Relaxed surfaces of Sb8Br16MgCd3Si2 (P3m1)

Miller indices refer to the conventional cell with roughly a = 8.0 Å, c = 17.7 Å. A slab's termination, or an adsorbate's site, needn't be the most stable one. Unless it was free, the lattice is the bulk crystal's, which may come from another functional.

A (0001) slab (16 Br, 3 Cd, 1 Mg, 8 Sb and 2 Si atoms), relaxed in r2SCAN+rVV10 with the first 12 atoms held:
30
Lattice="8.031 0 0 -4.0155 6.9551 0 0 0 28.6651" pbc="T T F"
Br 1.941 1.121 12.22
Br 6.09 1.121 12.22
Br 0 4.637 12.187
Br 4.016 4.713 12.22
Mg 0 0 13.744
Cd -2.004 3.479 13.729
Cd 2.004 3.479 13.729
Cd 0 6.951 13.729
Br 4.016 2.318 15.23
Br 0 2.255 15.258
Br -2.063 5.828 15.258
Br 2.063 5.828 15.258
Sb 2.01 1.16 7.21
Sb 6.021 1.16 7.21
Sb 0 4.637 7.202
Sb 4.016 4.634 7.21
Sb 0 2.321 8.841
Sb 4.016 2.318 8.849
Sb -2.006 5.795 8.841
Sb 2.006 5.795 8.841
Br 2.221 1.282 18.439
Br 5.81 1.282 18.439
Br 4.016 4.39 18.439
Br 0 4.637 18.641
Si 4.016 2.318 19.171
Si 0 4.637 20.835
Br 4.016 2.318 21.36
Br 0 2.569 21.574
Br -1.79 5.67 21.574
Br 1.79 5.67 21.574

A (11-20) slab (48 Br, 9 Cd, 3 Mg, 24 Sb and 6 Si atoms), relaxed in r2SCAN+rVV10 with the first 44 atoms held:
90
Lattice="13.9101 0 0 0 17.6812 0 0 0 26.5595" pbc="T T F"
Br 1.283 10.454 11.058
Br 12.627 13.489 11.058
Br 8.076 4.233 11.206
Br 5.828 7.272 11.217
Sb 5.803 0.862 11.259
Sb 12.758 0.862 11.285
Br 1.121 4.233 11.338
Cd 3.479 5.742 11.275
Cd 10.435 5.742 11.269
Br 12.783 7.272 11.327
Sb 1.157 16.885 11.276
Sb 8.112 16.885 11.268
Br 8.238 10.454 11.486
Br 5.672 13.489 11.486
Sb 9.273 0.84 13.28
Sb 2.304 0.862 13.28
Br 4.637 4.201 13.28
Br 11.669 4.233 13.28
Cd 6.951 5.742 13.28
Mg 0 5.758 13.28
Br 9.273 7.243 13.28
Br 2.255 7.272 13.28
Br 11.345 10.454 13.28
Br 4.637 10.555 13.28
Si 9.273 11.19 13.28
Si 4.637 12.748 13.28
Br 9.273 13.386 13.28
Br 2.565 13.489 13.28
Sb 4.637 16.929 13.28
Sb 11.597 16.885 13.28
Br 8.238 10.454 15.074
Br 5.672 13.489 15.074
Br 1.121 4.233 15.221
Br 12.783 7.272 15.233
Sb 5.803 0.862 15.3
Sb 12.758 0.862 15.275
Cd 3.479 5.742 15.284
Cd 10.435 5.742 15.291
Br 5.828 7.272 15.342
Sb 1.157 16.885 15.283
Sb 8.112 16.885 15.292
Br 8.076 4.233 15.354
Br 1.283 10.454 15.501
Br 12.627 13.489 15.501
Sb 12.552 0.253 6.889
Sb 1.283 0.422 6.886
Br 1.274 4.683 7.019
Br 5.865 6.706 7.141
Br 1.311 10.495 7.466
Br 12.581 13.491 7.475
Cd 3.551 5.693 7.665
Br 11.664 4.306 9.197
Br 9.138 7.152 9.246
Cd 0.004 5.597 9.304
Br 4.404 10.476 9.264
Br 11.556 10.555 9.274
Si 2.332 11.209 9.28
Si 11.567 12.747 9.276
Br 2.34 13.404 9.289
Br 9.492 13.475 9.285
Sb 11.517 16.938 9.314
Sb 2.382 0.972 9.425
Br 4.808 4.089 9.444
Mg 6.973 5.875 9.396
Br 2.248 7.323 9.392
Sb 9.326 0.992 9.537
Sb 4.532 16.847 9.481
Sb 9.326 0.992 17.023
Sb 2.382 0.972 17.134
Br 4.808 4.089 17.116
Sb 4.532 16.847 17.078
Mg 6.973 5.875 17.164
Br 2.248 7.323 17.167
Sb 11.517 16.938 17.246
Cd 0.004 5.597 17.256
Br 9.138 7.152 17.313
Br 4.404 10.476 17.295
Br 11.556 10.555 17.286
Si 2.332 11.209 17.28
Si 11.567 12.747 17.283
Br 2.34 13.404 17.27
Br 9.492 13.475 17.275
Br 11.664 4.306 17.363
Cd 3.551 5.693 18.895
Br 1.311 10.495 19.093
Br 12.581 13.491 19.084
Br 5.865 6.706 19.418
Br 1.274 4.683 19.541
Sb 12.552 0.253 19.671
Sb 1.283 0.422 19.673

A (0001) slab (16 Br, 3 Cd, 1 Mg, 8 Sb and 2 Si atoms), relaxed in r2SCAN+rVV10 with the first 10 atoms held:
30
Lattice="8.031 0 0 -4.0155 6.9551 0 0 0 28.7221" pbc="T T F"
Br 2.222 1.283 13.443
Br 5.809 1.283 13.443
Br 4.016 4.39 13.443
Br 0 4.637 13.544
Si 4.016 2.318 14.179
Si 0 4.637 15.737
Br 4.016 2.318 16.375
Br 0 2.565 16.478
Br -1.794 5.672 16.478
Br 1.794 5.672 16.478
Br 1.941 1.12 7.209
Br 6.09 1.12 7.209
Br 0 4.637 7.18
Br 4.016 4.714 7.209
Mg 0 0 8.731
Cd -2.005 3.479 8.717
Cd 2.005 3.479 8.717
Cd 0 6.951 8.717
Br 0 2.256 10.248
Br 4.016 2.318 10.22
Br -2.062 5.827 10.248
Br 2.062 5.827 10.248
Sb 2 1.155 19.876
Sb 6.031 1.155 19.876
Sb 0 4.637 19.927
Sb 4.016 4.645 19.876
Sb 0 2.302 21.532
Sb 4.016 2.318 21.5
Sb -2.022 5.804 21.532
Sb 2.022 5.804 21.532

A (10-14) slab (48 Br, 9 Cd, 3 Mg, 24 Sb and 6 Si atoms), relaxed in r2SCAN+rVV10 with the first 36 atoms held:
90
Lattice="8.031 0 0 0 32.9634 0 0 0 27.7496" pbc="T T F"
Sb 2.012 27.643 12.314
Sb 6.019 27.643 12.314
Br 0 21.14 12.423
Br 4.016 20.876 12.469
Br 0 15.182 12.614
Br 4.016 15.445 12.566
Br 1.941 3.217 12.848
Br 6.09 3.217 12.848
Cd 2.004 6.017 12.856
Cd 6.027 6.017 12.856
Br 2.063 8.819 12.888
Br 5.968 8.819 12.888
Sb 0 29.501 13.073
Sb 4.016 29.5 13.098
Sb 0 24.734 14.216
Sb 4.016 24.714 14.175
Br 1.794 12.56 14.28
Br 6.237 12.56 14.28
Si 0 13.829 14.346
Si 4.016 16.621 14.418
Br 2.222 17.892 14.487
Br 5.809 17.892 14.487
Br 4.016 0.297 14.665
Br 0 0.379 14.651
Mg 0 3.088 14.736
Cd 4.016 3.077 14.724
Br 4.016 5.842 14.746
Br 0 5.804 14.804
Sb 2.02 26.584 14.952
Sb 6.011 26.584 14.952
Sb 2.003 21.773 16.045
Sb 6.028 21.773 16.045
Br 0 15.006 16.199
Br 4.016 15.27 16.154
Br 4.016 9.312 16.344
Br 0 9.575 16.297
Br 0 12.259 7.403
Br 4.016 12.571 7.574
Br 0 21.337 8.837
Br 4.016 20.987 8.877
Cd 2.014 11.631 9.036
Cd 6.017 11.631 9.036
Br 2.08 8.913 9.1
Br 5.951 8.913 9.1
Sb 0 30.639 10.355
Sb 4.016 30.558 10.439
Br 2.225 18.397 10.566
Br 5.806 18.397 10.566
Si 4.016 19.67 10.628
Si 0 22.501 10.693
Br 1.791 23.774 10.755
Br 6.24 23.774 10.755
Br 0 6.136 10.94
Br 4.016 6.199 10.929
Cd 0 8.905 11.01
Mg 4.016 8.89 11.013
Br 0 11.652 11.002
Br 4.016 11.545 11.09
Sb 1.996 32.142 11.576
Sb 6.035 32.142 11.576
Br 2.044 30.398 16.482
Br 5.987 30.398 16.482
Cd 1.998 0.194 16.574
Cd 6.033 0.194 16.574
Br 1.948 2.98 16.611
Br 6.083 2.98 16.611
Sb 4.016 23.64 16.799
Sb 0 23.622 16.85
Sb 0 18.964 17.843
Br 2.225 6.695 18.034
Br 5.806 6.695 18.034
Si 4.016 7.966 18.083
Si 0 10.795 18.127
Br 1.786 12.076 18.19
Br 6.245 12.076 18.19
Sb 4.016 18.614 18.332
Mg 4.016 30.396 18.407
Br 4.016 0.041 18.534
Br 0 0.105 18.531
Cd 0 30.34 18.519
Sb 1.986 20.751 18.708
Sb 6.045 20.751 18.708
Sb 2.109 16.299 19.454
Sb 5.922 16.299 19.454
Br 4.016 9.145 19.929
Br 0 9.488 19.887
Br 2.104 29.622 19.967
Br 5.927 29.622 19.967
Sb 0 17.877 20.478
Sb 4.016 17.586 21.056

A (10-14) slab (48 Br, 9 Cd, 3 Mg, 24 Sb and 6 Si atoms), relaxed in r2SCAN+rVV10 with the first 36 atoms held:
90
Lattice="8.031 0 0 0 32.9634 0 0 0 27.7496" pbc="T T F"
Sb 2.012 27.643 12.314
Sb 6.019 27.643 12.314
Br 0 21.14 12.423
Br 4.016 20.876 12.469
Br 0 15.182 12.614
Br 4.016 15.445 12.566
Br 1.941 3.217 12.848
Br 6.09 3.217 12.848
Cd 2.004 6.017 12.856
Cd 6.027 6.017 12.856
Br 2.063 8.819 12.888
Br 5.968 8.819 12.888
Sb 0 29.501 13.073
Sb 4.016 29.5 13.098
Sb 0 24.734 14.216
Sb 4.016 24.714 14.175
Br 1.794 12.56 14.28
Br 6.237 12.56 14.28
Si 0 13.829 14.346
Si 4.016 16.621 14.418
Br 2.222 17.892 14.487
Br 5.809 17.892 14.487
Br 4.016 0.297 14.665
Br 0 0.379 14.651
Mg 0 3.088 14.736
Cd 4.016 3.077 14.724
Br 4.016 5.842 14.746
Br 0 5.804 14.804
Sb 2.02 26.584 14.952
Sb 6.011 26.584 14.952
Sb 2.003 21.773 16.045
Sb 6.028 21.773 16.045
Br 0 15.006 16.199
Br 4.016 15.27 16.154
Br 4.016 9.312 16.344
Br 0 9.575 16.297
Br 0 12.293 7.417
Br 4.016 12.529 7.547
Br 0 21.317 8.835
Br 4.016 20.978 8.875
Cd 2.013 11.631 9.035
Cd 6.018 11.631 9.035
Br 2.08 8.912 9.101
Br 5.951 8.912 9.101
Sb 0 30.593 10.391
Sb 4.016 30.584 10.41
Br 2.225 18.393 10.572
Br 5.806 18.393 10.572
Si 4.016 19.666 10.631
Si 0 22.491 10.685
Br 1.791 23.764 10.74
Br 6.24 23.764 10.74
Br 0 6.133 10.941
Br 4.016 6.198 10.929
Cd 0 8.903 11.009
Mg 4.016 8.891 11.013
Br 0 11.647 11.004
Br 4.016 11.552 11.084
Sb 2.005 32.065 11.674
Sb 6.026 32.065 11.674
Br 2.044 30.401 16.501
Br 5.987 30.401 16.501
Cd 1.999 0.197 16.576
Cd 6.032 0.197 16.576
Br 1.947 2.983 16.61
Br 6.084 2.983 16.61
Sb 0 23.623 16.849
Sb 4.016 23.635 16.806
Sb 0 18.897 17.936
Br 2.225 6.695 18.035
Br 5.806 6.695 18.035
Si 4.016 7.967 18.084
Si 0 10.796 18.127
Br 1.786 12.076 18.189
Br 6.245 12.076 18.189
Sb 4.016 18.656 18.325
Mg 4.016 30.411 18.423
Br 0 0.118 18.533
Br 4.016 0.057 18.535
Cd 0 30.353 18.542
Sb 1.964 20.773 18.718
Sb 6.067 20.773 18.718
Sb 2.106 16.311 19.428
Sb 5.925 16.311 19.428
Br 4.016 9.148 19.929
Br 0 9.49 19.887
Br 2.106 29.648 19.992
Br 5.925 29.648 19.992
Sb 0 17.803 20.574
Sb 4.016 17.63 21.018

A (10-13) slab (48 Br, 9 Cd, 3 Mg, 24 Sb and 6 Si atoms), relaxed in r2SCAN+rVV10 with the first 42 atoms held:
90
Lattice="8.031 0 0 4.0155 27.3492 0 0 0 29.4673" pbc="T T F"
Cd 4.016 3.709 11.391
Mg 8.031 3.722 11.4
Br 4.016 0.947 11.711
Br 8.031 1.027 11.686
Br 4.016 10.107 12.145
Br 8.031 10.361 12.062
Sb 4.016 19.788 12.429
Sb 8.031 19.763 12.392
Sb 6.036 21.721 12.906
Sb 10.026 21.721 12.906
Br 1.953 3.841 13.285
Br 6.078 3.841 13.285
Cd 2.011 1.061 13.635
Cd 6.02 1.061 13.635
Br 6.237 13.048 13.631
Br 9.825 13.048 13.631
Si 8.031 11.779 13.736
Si 4.016 9.003 14.046
Br 6.09 25.635 14.009
Br 9.972 25.635 14.009
Br 2.222 7.737 14.154
Br 5.809 7.737 14.154
Sb 6.019 17.104 14.645
Sb 10.043 17.104 14.645
Sb 8.031 19.049 15.143
Sb 4.016 19.052 15.169
Br 8.031 1.145 15.531
Br 4.016 1.116 15.594
Br 8.031 10.677 15.64
Br 4.016 10.422 15.721
Cd 4.016 25.752 15.887
Mg 8.031 25.766 15.897
Br 4.016 22.99 16.208
Br 8.031 23.07 16.183
Br 8.031 4.801 16.642
Br 4.016 5.055 16.559
Sb 4.016 14.457 16.888
Sb 8.031 14.482 16.926
Sb 6.011 16.415 17.403
Sb 10.051 16.415 17.403
Br 6.078 25.884 17.781
Br 9.984 25.884 17.781
Sb 4.016 25.402 6.625
Br 4.016 6.599 7.401
Br 8.031 6.921 7.533
Br 4.016 15.76 7.489
Br 8.031 15.302 7.565
Sb 8.031 25.103 7.898
Sb 5.849 26.965 8.162
Sb 10.213 26.965 8.162
Cd 2.003 6.178 9.102
Cd 6.028 6.178 9.102
Br 5.811 18.416 9.084
Br 10.251 18.416 9.084
Si 4.016 17.148 9.183
Sb 4.016 25.134 9.429
Br 1.933 3.487 9.502
Br 6.098 3.487 9.502
Si 8.031 14.216 9.47
Br 6.237 12.952 9.581
Br 9.825 12.952 9.581
Sb 6.553 22.323 10.138
Sb 9.509 22.323 10.138
Sb 8.031 24.673 10.689
Br 4.016 6.429 11.048
Br 8.031 15.649 11.134
Br 4.016 16.012 11.064
Br 8.031 6.351 11.153
Br 2.23 7.785 18.099
Br 5.801 7.785 18.099
Cd 6.034 23.127 18.125
Cd 10.028 23.127 18.125
Si 4.016 6.51 18.21
Br 5.987 20.389 18.379
Br 10.075 20.389 18.379
Si 8.031 3.702 18.546
Br 1.79 2.433 18.668
Br 6.241 2.433 18.668
Sb 2.013 12.036 18.702
Sb 6.018 12.036 18.702
Sb 4.016 13.746 19.669
Sb 8.031 13.663 19.737
Br 4.016 5.449 20.128
Br 4.016 23.233 20.082
Br 8.031 23.296 20.073
Br 8.031 5.118 20.216
Mg 4.016 20.625 20.289
Cd 8.031 20.582 20.404
Br 5.928 20.059 21.934
Br 10.134 20.059 21.934

A (10-13) slab (48 Br, 9 Cd, 3 Mg, 24 Sb and 6 Si atoms), relaxed in r2SCAN+rVV10 with the first 42 atoms held:
90
Lattice="8.031 0 0 4.0155 27.3492 0 0 0 29.4673" pbc="T T F"
Cd 4.016 3.709 11.391
Mg 8.031 3.722 11.4
Br 4.016 0.947 11.711
Br 8.031 1.027 11.686
Br 4.016 10.107 12.145
Br 8.031 10.361 12.062
Sb 4.016 19.788 12.429
Sb 8.031 19.763 12.392
Sb 6.036 21.721 12.906
Sb 10.026 21.721 12.906
Br 1.953 3.841 13.285
Br 6.078 3.841 13.285
Cd 2.011 1.061 13.635
Cd 6.02 1.061 13.635
Br 6.237 13.048 13.631
Br 9.825 13.048 13.631
Si 8.031 11.779 13.736
Si 4.016 9.003 14.046
Br 6.09 25.635 14.009
Br 9.972 25.635 14.009
Br 2.222 7.737 14.154
Br 5.809 7.737 14.154
Sb 6.019 17.104 14.645
Sb 10.043 17.104 14.645
Sb 8.031 19.049 15.143
Sb 4.016 19.052 15.169
Br 8.031 1.145 15.531
Br 4.016 1.116 15.594
Br 8.031 10.677 15.64
Br 4.016 10.422 15.721
Cd 4.016 25.752 15.887
Mg 8.031 25.766 15.897
Br 4.016 22.99 16.208
Br 8.031 23.07 16.183
Br 8.031 4.801 16.642
Br 4.016 5.055 16.559
Sb 4.016 14.457 16.888
Sb 8.031 14.482 16.926
Sb 6.011 16.415 17.403
Sb 10.051 16.415 17.403
Br 6.078 25.884 17.781
Br 9.984 25.884 17.781
Sb 4.016 25.381 6.632
Br 4.016 6.632 7.412
Br 8.031 6.9 7.525
Br 4.016 15.749 7.487
Br 8.031 15.286 7.56
Sb 8.031 25.149 7.877
Sb 5.832 26.993 8.138
Sb 10.23 26.993 8.138
Cd 2.004 6.183 9.105
Cd 6.027 6.183 9.105
Br 5.811 18.408 9.078
Br 10.251 18.408 9.078
Si 4.016 17.141 9.179
Sb 4.016 25.169 9.438
Br 1.934 3.491 9.503
Br 6.097 3.491 9.503
Si 8.031 14.206 9.467
Br 6.236 12.942 9.582
Br 9.826 12.942 9.582
Sb 6.557 22.327 10.134
Sb 9.505 22.327 10.134
Sb 8.031 24.686 10.667
Br 4.016 6.429 11.053
Br 8.031 15.643 11.127
Br 4.016 16.006 11.061
Br 8.031 6.356 11.152
Br 2.229 7.788 18.096
Br 5.802 7.788 18.096
Cd 6.034 23.126 18.124
Cd 10.028 23.126 18.124
Si 4.016 6.512 18.207
Br 5.986 20.388 18.378
Br 10.076 20.388 18.378
Si 8.031 3.702 18.546
Sb 2.025 12.102 18.563
Sb 6.006 12.102 18.563
Br 1.79 2.434 18.669
Br 6.241 2.434 18.669
Sb 4.016 13.712 19.694
Sb 8.031 13.678 19.696
Br 4.016 5.454 20.128
Br 4.016 23.234 20.081
Br 8.031 23.293 20.073
Br 8.031 5.119 20.216
Mg 4.016 20.625 20.283
Cd 8.031 20.577 20.402
Br 5.925 20.057 21.931
Br 10.137 20.057 21.931
